Relaxed structures from a DFT study of Si on As's site at the Ga core of the 30° Shockley partial in GaAs (F-43m)

They can include metastable forms and reference structures, such as a clean host or a free molecule. Learned potentials proposed many of the starting structures, and made any amorphous part.

The defect in the dipole's cell (As287Ga288Si, net moment 1 μB), relaxed in r2SCAN:
576
Lattice="21.4436 -19.6645 0.9696 20.3312 19.6645 -0.8532 0 0 16.0337" pbc="T T T"
As 12.494 9.407 -0.36
Ga 28.722 10.224 -0.285
As 17.197 6.133 -0.183
Ga 26.455 6.939 -0.198
As 19.488 9.396 -0.165
As 26.425 9.39 -0.207
Ga 14.829 10.219 -0.236
Ga 21.804 10.208 -0.158
As 14.853 12.679 -0.214
Ga 24.113 13.478 -0.152
As 21.912 2.851 -0.067
Ga 17.262 3.683 -0.116
Ga 24.216 3.671 -0.089
As 24.151 6.123 -0.148
Ga 19.517 6.943 -0.149
As 21.804 12.663 -0.126
Ga 17.183 13.495 -0.139
As 24.136 15.932 -0.08
As 17.245 15.951 -0.062
Ga 19.575 16.781 -0.029
As 12.971 -0.455 0.142
Ga 15.216 0.415 0.054
Ga 22.027 0.399 0.052
Ga 26.857 -2.863 0.245
Ga 12.988 -2.916 0.287
As 29.293 -6.939 0.403
As 31.644 -3.587 0.4
Ga 10.729 -6.304 0.468
Ga 31.622 -6.069 0.495
As 10.757 -3.895 0.475
As 8.392 -7.007 0.595
Ga 6.099 -2.901 0.717
Ga 34.008 -2.799 0.842
As 6.14 -0.427 0.857
Ga 3.901 0.443 0.961
As 41.203 -0.419 1.082
Ga 38.904 0.412 1.125
As 4.219 2.885 1.2
As 34.157 -0.356 1.256
Ga 6.58 3.688 1.264
As 6.636 6.145 1.367
Ga 34.489 3.75 1.495
As 34.524 6.192 1.534
Ga 8.981 6.931 1.556
Ga 11.328 10.255 1.617
As 11.428 2.81 1.682
As 32.19 2.992 1.681
As 13.69 6.131 1.722
Ga 29.906 7 1.68
As 29.891 9.439 1.697
As 9.583 -0.621 1.762
Ga 13.744 3.676 1.798
As 27.621 6.137 1.798
Ga 16.018 6.947 1.805
As 16.001 9.403 1.782
As 22.961 9.389 1.843
Ga 18.325 10.217 1.836
Ga 25.27 10.203 1.806
As 25.262 12.654 1.834
As 18.435 2.857 1.913
As 25.38 2.855 1.92
Ga 20.747 3.672 1.926
Ga 27.675 3.682 1.865
As 20.68 6.124 1.864
Ga 22.993 6.937 1.857
As 18.338 12.673 1.867
Ga 20.657 13.49 1.888
As 30.039 -0.41 1.978
Ga 25.513 0.402 2.028
As 20.706 15.946 1.967
Ga 23.022 16.776 1.952
As 16.28 -0.414 2.115
As 23.215 -0.421 2.058
Ga 11.766 0.397 2.075
Ga 18.58 0.409 2.074
As 18.723 -16.79 2.197
Ga 21.035 -15.959 2.167
As 21.103 -13.503 2.246
As 21.042 -3.686 2.193
Ga 16.41 -2.867 2.217
Ga 23.354 -2.872 2.197
Ga 16.497 -12.668 2.307
Ga 23.423 -12.685 2.258
As 16.501 -10.218 2.332
As 23.447 -10.228 2.288
Ga 18.81 -9.405 2.288
Ga 25.772 -9.416 2.332
As 18.788 -6.952 2.273
As 25.765 -6.959 2.308
Ga 21.1 -6.138 2.258
As 14.117 -3.702 2.306
As 28.05 -3.682 2.29
Ga 30.372 -2.827 2.325
Ga 14.156 -6.156 2.351
Ga 28.091 -6.138 2.38
Ga 9.556 -3.009 2.406
Ga 32.175 0.645 2.371
As 30.449 -10.258 2.484
Ga 11.876 -9.438 2.466
As 11.861 -6.996 2.494
As 32.793 -6.933 2.535
Ga 7.233 -6.202 2.614
Ga 35.136 -6.147 2.749
As 7.25 -3.757 2.667
Ga 7.494 0.415 2.743
As 35.189 -3.69 2.829
Ga 37.544 -2.888 2.925
As 2.826 -0.423 2.966
Ga 0.538 0.421 3.019
As 37.787 -0.434 3.128
Ga 35.504 0.368 3.215
As 7.796 2.828 3.257
As 35.615 2.858 3.45
Ga 10.169 3.588 3.607
As 10.163 6.073 3.594
Ga 33.38 6.993 3.558
As 12.494 9.407 3.649
Ga 31.086 3.846 3.697
As 31.052 6.261 3.684
Ga 12.492 6.933 3.699
Ga 28.737 10.223 3.723
As 14.928 2.855 3.846
As 17.19 6.126 3.826
Ga 26.465 6.949 3.808
As 19.489 9.396 3.842
As 26.432 9.4 3.801
Ga 14.827 10.221 3.773
Ga 21.806 10.212 3.85
As 14.846 12.683 3.799
As 21.92 2.854 3.941
As 28.844 2.861 3.853
Ga 17.254 3.672 3.896
Ga 24.222 3.671 3.919
As 24.16 6.125 3.86
Ga 19.512 6.941 3.859
As 21.815 12.669 3.88
Ga 17.178 13.491 3.875
Ga 24.128 13.488 3.855
As 24.179 15.948 3.925
Ga 28.916 0.381 4.005
As 17.233 15.946 3.963
Ga 19.56 16.776 3.987
As 19.771 -0.416 4.071
As 26.631 -0.423 4.072
Ga 15.058 0.411 4.088
Ga 22.067 0.403 4.056
As 22.18 -16.783 4.164
Ga 17.576 -15.963 4.221
Ga 24.509 -15.953 4.179
As 17.578 -3.688 4.218
As 24.531 -3.693 4.224
Ga 19.88 -2.868 4.188
As 12.733 -0.434 4.198
As 17.638 -13.504 4.293
As 24.582 -13.498 4.265
Ga 19.948 -12.683 4.259
Ga 26.914 -12.685 4.33
As 19.964 -10.226 4.29
Ga 15.349 -9.41 4.349
Ga 22.28 -9.411 4.288
As 15.327 -6.962 4.339
As 22.265 -6.956 4.271
Ga 17.631 -6.14 4.279
Ga 24.585 -6.146 4.296
Ga 12.94 -2.883 4.299
Ga 26.849 -2.869 4.26
As 13.049 -10.237 4.437
As 26.949 -10.224 4.351
As 29.298 -6.934 4.41
As 31.659 -3.584 4.403
Ga 29.284 -9.408 4.46
Ga 10.67 -6.14 4.486
Ga 31.63 -6.067 4.501
As 10.636 -3.661 4.498
As 8.384 -6.993 4.604
Ga 6.167 -2.902 4.719
Ga 34.044 -2.847 4.841
As 6.414 -0.438 4.813
Ga 4.087 0.417 4.93
Ga 32.261 0.647 4.858
As 41.153 -0.424 5.117
As 34.388 -0.432 5.25
Ga 38.866 0.415 5.183
As 4.247 2.874 5.196
Ga 6.595 3.677 5.257
As 6.646 6.139 5.364
Ga 34.517 3.757 5.477
As 34.536 6.197 5.54
As 32.236 2.971 5.643
Ga 8.986 6.93 5.558
Ga 11.328 10.257 5.625
As 11.385 2.786 5.713
As 13.677 6.114 5.734
Ga 29.907 7 5.717
As 29.891 9.438 5.718
Ga 13.723 3.651 5.815
Ga 27.677 3.682 5.839
As 27.62 6.138 5.806
Ga 16.009 6.936 5.813
As 15.998 9.394 5.787
Ga 18.324 10.21 5.843
Ga 25.268 10.199 5.815
As 25.256 12.649 5.848
As 18.439 2.858 5.919
As 25.381 2.854 5.93
Ga 20.749 3.673 5.931
As 20.681 6.125 5.87
Ga 22.993 6.937 5.861
As 22.959 9.388 5.851
As 18.341 12.666 5.873
Ga 20.661 13.488 5.892
Ga 23.031 16.781 5.947
As 30.256 -0.352 5.971
Ga 18.595 0.409 6.045
As 20.715 15.943 5.968
As 16.303 -0.42 6.062
As 23.207 -0.421 6.089
Ga 25.502 0.402 6.069
As 18.716 -16.786 6.211
Ga 21.031 -15.955 6.18
As 21.042 -3.685 6.207
Ga 16.411 -2.872 6.21
Ga 23.354 -2.872 6.209
As 21.101 -13.499 6.256
Ga 16.506 -12.664 6.314
Ga 23.42 -12.676 6.268
As 16.504 -10.214 6.345
As 23.45 -10.22 6.296
Ga 18.812 -9.402 6.3
Ga 25.776 -9.407 6.343
As 18.788 -6.95 6.287
As 25.776 -6.948 6.315
Ga 14.161 -6.16 6.344
Ga 21.1 -6.138 6.27
As 14.119 -3.708 6.284
As 28.078 -3.661 6.294
Ga 30.405 -2.788 6.327
Ga 11.625 0.386 6.271
Ga 11.876 -9.441 6.44
As 11.864 -7.001 6.435
Ga 28.105 -6.123 6.386
As 30.45 -10.259 6.49
As 32.79 -6.932 6.547
Ga 7.226 -6.212 6.633
Ga 9.522 -3.007 6.623
As 7.224 -3.772 6.713
Ga 35.132 -6.15 6.771
As 35.178 -3.692 6.865
Ga 37.528 -2.877 6.949
As 2.873 -0.417 6.907
Ga 7.348 0.435 6.944
Ga 0.584 0.422 6.98
As 37.715 -0.416 7.185
As 9.515 -0.614 7.253
Ga 35.423 0.451 7.296
As 7.756 2.854 7.285
As 35.606 2.907 7.472
Ga 10.146 3.604 7.63
As 10.154 6.083 7.605
Ga 33.376 7 7.563
Ga 31.098 3.718 7.684
As 31.078 6.174 7.686
Ga 12.488 6.934 7.708
As 12.494 9.406 7.656
Ga 28.722 10.224 7.731
As 17.195 6.134 7.834
Ga 26.456 6.938 7.815
As 26.425 9.389 7.809
Ga 14.83 10.213 7.78
As 14.855 12.671 7.804
As 14.948 2.853 7.853
As 21.913 2.852 7.949
As 28.824 2.884 7.857
Ga 17.261 3.684 7.9
Ga 24.217 3.671 7.924
As 24.151 6.123 7.868
Ga 19.515 6.944 7.867
As 19.487 9.396 7.852
Ga 21.803 10.209 7.859
As 21.803 12.663 7.892
Ga 17.185 13.489 7.879
Ga 24.113 13.479 7.865
As 24.135 15.933 7.938
Ga 29.041 0.444 7.952
As 17.248 15.944 7.964
Ga 19.579 16.778 7.991
As 19.726 -0.415 8.085
As 26.731 -0.41 8.06
Ga 15.214 0.415 8.071
Ga 22.029 0.4 8.069
As 22.193 -16.782 8.164
Ga 17.586 -15.956 8.239
Ga 24.52 -15.955 8.177
As 17.562 -3.683 8.228
As 24.545 -3.683 8.23
Ga 19.867 -2.866 8.196
As 12.969 -0.455 8.158
As 17.641 -13.498 8.305
As 24.587 -13.499 8.265
Ga 19.951 -12.679 8.271
Ga 26.921 -12.695 8.332
As 19.97 -10.223 8.299
Ga 22.285 -9.407 8.298
As 22.273 -6.952 8.279
Ga 17.619 -6.137 8.289
Ga 24.594 -6.138 8.303
Ga 12.987 -2.916 8.303
Ga 26.868 -2.862 8.261
As 13.029 -10.216 8.444
As 26.951 -10.231 8.357
Ga 15.339 -9.408 8.358
As 15.312 -6.957 8.35
As 29.294 -6.938 8.42
As 31.644 -3.587 8.419
Ga 29.283 -9.412 8.468
Ga 10.729 -6.304 8.485
Ga 31.624 -6.071 8.515
As 10.757 -3.895 8.491
As 8.391 -7.007 8.612
Ga 6.098 -2.9 8.734
Ga 34.01 -2.831 8.872
As 6.139 -0.426 8.874
Ga 3.9 0.443 8.979
As 41.232 -0.424 9.103
Ga 38.945 0.413 9.161
As 4.218 2.885 9.217
As 34.233 -0.388 9.27
Ga 6.579 3.687 9.281
As 6.635 6.144 9.384
Ga 34.52 3.762 9.522
As 34.531 6.201 9.548
Ga 8.98 6.929 9.573
Ga 11.327 10.251 9.634
As 11.427 2.81 9.699
As 32.217 3.003 9.721
As 13.689 6.131 9.738
Ga 29.909 6.996 9.691
As 29.892 9.436 9.711
As 9.582 -0.621 9.779
Ga 13.743 3.676 9.815
As 27.621 6.139 9.811
Ga 16.017 6.947 9.823
As 16 9.403 9.8
Ga 25.269 10.203 9.821
As 18.433 2.858 9.929
As 25.38 2.855 9.933
Ga 20.745 3.673 9.94
Ga 27.673 3.685 9.871
As 20.679 6.125 9.88
Ga 22.991 6.938 9.872
As 22.96 9.39 9.859
Ga 18.324 10.216 9.854
As 18.337 12.672 9.887
As 25.262 12.654 9.85
Ga 20.657 13.489 9.906
As 30.09 -0.413 10.047
Ga 25.524 0.403 10.037
As 20.707 15.944 9.988
Ga 23.022 16.775 9.971
As 16.278 -0.414 10.131
As 23.223 -0.419 10.071
Ga 11.765 0.397 10.091
Ga 18.576 0.41 10.088
As 18.734 -16.786 10.218
Ga 21.043 -15.956 10.186
As 21.045 -3.684 10.209
Ga 16.409 -2.867 10.233
Ga 23.357 -2.871 10.212
As 21.107 -13.5 10.264
Ga 16.505 -12.663 10.325
Ga 23.426 -12.683 10.275
As 16.504 -10.214 10.349
As 23.449 -10.226 10.305
Ga 18.813 -9.402 10.305
Ga 25.774 -9.414 10.349
As 25.768 -6.956 10.324
As 18.79 -6.95 10.289
Ga 21.102 -6.136 10.274
As 14.116 -3.703 10.322
As 28.057 -3.679 10.307
Ga 32.255 0.64 10.309
Ga 14.156 -6.156 10.367
Ga 28.094 -6.138 10.397
Ga 9.555 -3.009 10.423
Ga 30.39 -2.85 10.369
As 30.447 -10.261 10.501
Ga 11.876 -9.438 10.481
As 11.861 -6.996 10.511
As 32.791 -6.94 10.554
Ga 7.232 -6.2 10.63
As 7.25 -3.756 10.684
Ga 35.136 -6.155 10.766
Ga 7.492 0.415 10.761
As 35.18 -3.708 10.861
Ga 37.533 -2.887 10.944
As 2.831 -0.424 10.988
Ga 0.545 0.419 11.047
As 37.8 -0.433 11.137
Ga 35.521 0.368 11.281
As 7.795 2.828 11.274
As 35.638 2.865 11.467
Ga 10.169 3.587 11.624
As 10.163 6.072 11.611
Ga 33.383 6.994 11.575
Ga 31.066 3.85 11.713
As 31.052 6.264 11.699
Ga 12.492 6.932 11.717
As 12.493 9.406 11.667
Ga 28.736 10.225 11.736
As 17.19 6.126 11.843
Ga 26.462 6.95 11.821
As 26.431 9.401 11.815
Ga 14.826 10.223 11.793
As 14.844 12.683 11.82
As 14.927 2.855 11.863
As 28.827 2.874 11.871
Ga 17.254 3.673 11.913
Ga 24.218 3.673 11.931
As 24.158 6.126 11.874
Ga 19.511 6.941 11.877
As 19.489 9.395 11.86
Ga 21.806 10.212 11.867
As 21.815 12.668 11.898
Ga 17.174 13.494 11.893
Ga 24.128 13.488 11.872
As 24.179 15.947 11.943
Ga 28.906 0.404 12.03
As 21.917 2.854 11.954
As 17.226 15.949 11.982
Ga 19.554 16.776 12.005
As 19.768 -0.417 12.083
As 26.631 -0.424 12.085
Ga 15.057 0.411 12.105
Ga 22.062 0.404 12.064
As 22.182 -16.783 12.185
Ga 17.59 -15.952 12.242
Ga 24.509 -15.954 12.198
As 17.578 -3.688 12.234
As 24.532 -3.691 12.24
Ga 19.879 -2.868 12.203
As 12.733 -0.434 12.214
As 17.645 -13.496 12.312
As 24.581 -13.499 12.283
Ga 19.953 -12.677 12.278
Ga 26.912 -12.688 12.348
As 19.967 -10.222 12.307
Ga 22.283 -9.408 12.305
As 22.266 -6.954 12.288
Ga 17.631 -6.14 12.295
Ga 24.587 -6.145 12.313
Ga 12.94 -2.883 12.315
Ga 26.852 -2.872 12.277
As 26.946 -10.228 12.368
Ga 15.35 -9.41 12.366
As 15.327 -6.962 12.356
As 29.29 -6.945 12.428
As 31.656 -3.614 12.427
As 13.049 -10.237 12.452
Ga 29.279 -9.415 12.478
Ga 10.67 -6.14 12.502
Ga 31.62 -6.085 12.522
As 10.636 -3.661 12.515
As 8.383 -6.992 12.619
Ga 6.168 -2.902 12.736
Ga 34.014 -2.786 12.839
As 6.415 -0.438 12.832
Ga 4.088 0.416 12.951
As 41.147 -0.424 13.139
Ga 32.237 0.647 13.09
Si 34.332 -0.431 13.183
Ga 38.854 0.407 13.207
As 4.247 2.873 13.215
Ga 6.595 3.677 13.275
As 6.645 6.138 13.381
Ga 34.524 3.753 13.493
As 34.532 6.195 13.557
Ga 8.985 6.929 13.575
Ga 11.328 10.256 13.643
As 11.385 2.787 13.73
As 32.215 3.004 13.667
Ga 29.902 7.007 13.731
As 29.889 9.443 13.731
Ga 13.724 3.652 13.833
As 13.677 6.114 13.752
As 27.615 6.144 13.822
Ga 16.009 6.937 13.831
As 15.997 9.395 13.806
Ga 25.268 10.198 13.832
As 18.439 2.858 13.935
As 25.37 2.855 13.944
Ga 20.749 3.672 13.948
Ga 27.66 3.691 13.863
As 20.681 6.124 13.887
Ga 22.993 6.936 13.878
As 22.959 9.388 13.867
Ga 18.323 10.211 13.86
As 25.256 12.648 13.865
As 18.34 12.667 13.89
Ga 20.66 13.488 13.91
As 30.192 -0.363 14.007
As 20.714 15.944 13.984
Ga 23.03 16.781 13.964
As 16.303 -0.42 14.078
As 23.192 -0.423 14.097
Ga 18.595 0.409 14.06
Ga 25.481 0.402 14.075
As 18.715 -16.79 14.232
Ga 21.028 -15.957 14.2
As 21.039 -3.687 14.223
Ga 16.411 -2.872 14.227
Ga 23.351 -2.874 14.225
As 21.1 -13.5 14.275
Ga 16.503 -12.664 14.332
Ga 23.419 -12.677 14.286
As 23.448 -10.221 14.314
Ga 18.811 -9.403 14.317
As 18.787 -6.951 14.304
As 25.772 -6.95 14.333
Ga 21.098 -6.139 14.286
As 14.119 -3.708 14.301
As 28.07 -3.665 14.314
Ga 30.402 -2.808 14.344
Ga 11.626 0.386 14.288
As 16.503 -10.214 14.362
Ga 25.774 -9.409 14.36
Ga 14.161 -6.16 14.361
Ga 28.101 -6.128 14.404
As 30.45 -10.26 14.507
Ga 11.876 -9.442 14.457
As 11.864 -7.001 14.452
As 32.79 -6.936 14.565
Ga 7.227 -6.213 14.649
Ga 9.523 -3.007 14.64
As 7.225 -3.773 14.73
Ga 35.128 -6.133 14.787
As 35.162 -3.678 14.865
As 2.869 -0.417 14.926
Ga 37.508 -2.867 14.962
Ga 0.577 0.42 15
Ga 7.35 0.435 14.962
As 37.645 -0.403 15.186
Ga 35.298 0.443 15.239
As 9.517 -0.614 15.27
As 7.758 2.854 15.303
As 35.591 2.892 15.493
Ga 10.148 3.605 15.647
As 10.154 6.083 15.622
Ga 33.373 6.997 15.582
Ga 31.072 3.742 15.713
As 31.067 6.191 15.702
Ga 12.489 6.935 15.726
As 14.949 2.853 15.87
As 28.805 2.889 15.871
Ga 28.971 0.445 15.973
As 19.725 -0.416 16.102
As 26.683 -0.414 16.068
As 22.192 -16.784 16.183
Ga 24.519 -15.955 16.195
As 17.561 -3.684 16.245
As 24.537 -3.687 16.247
Ga 19.866 -2.867 16.213
Ga 17.568 -15.962 16.253
As 17.635 -13.503 16.322
As 24.586 -13.5 16.283
Ga 19.945 -12.683 16.287
Ga 26.92 -12.696 16.349
As 19.966 -10.226 16.316
Ga 22.282 -9.41 16.315
As 22.269 -6.955 16.296
Ga 17.619 -6.138 16.306
Ga 24.589 -6.142 16.321
As 26.95 -10.232 16.374
Ga 15.337 -9.409 16.375
As 15.312 -6.957 16.367
As 13.027 -10.217 16.462
Ga 29.283 -9.412 16.484
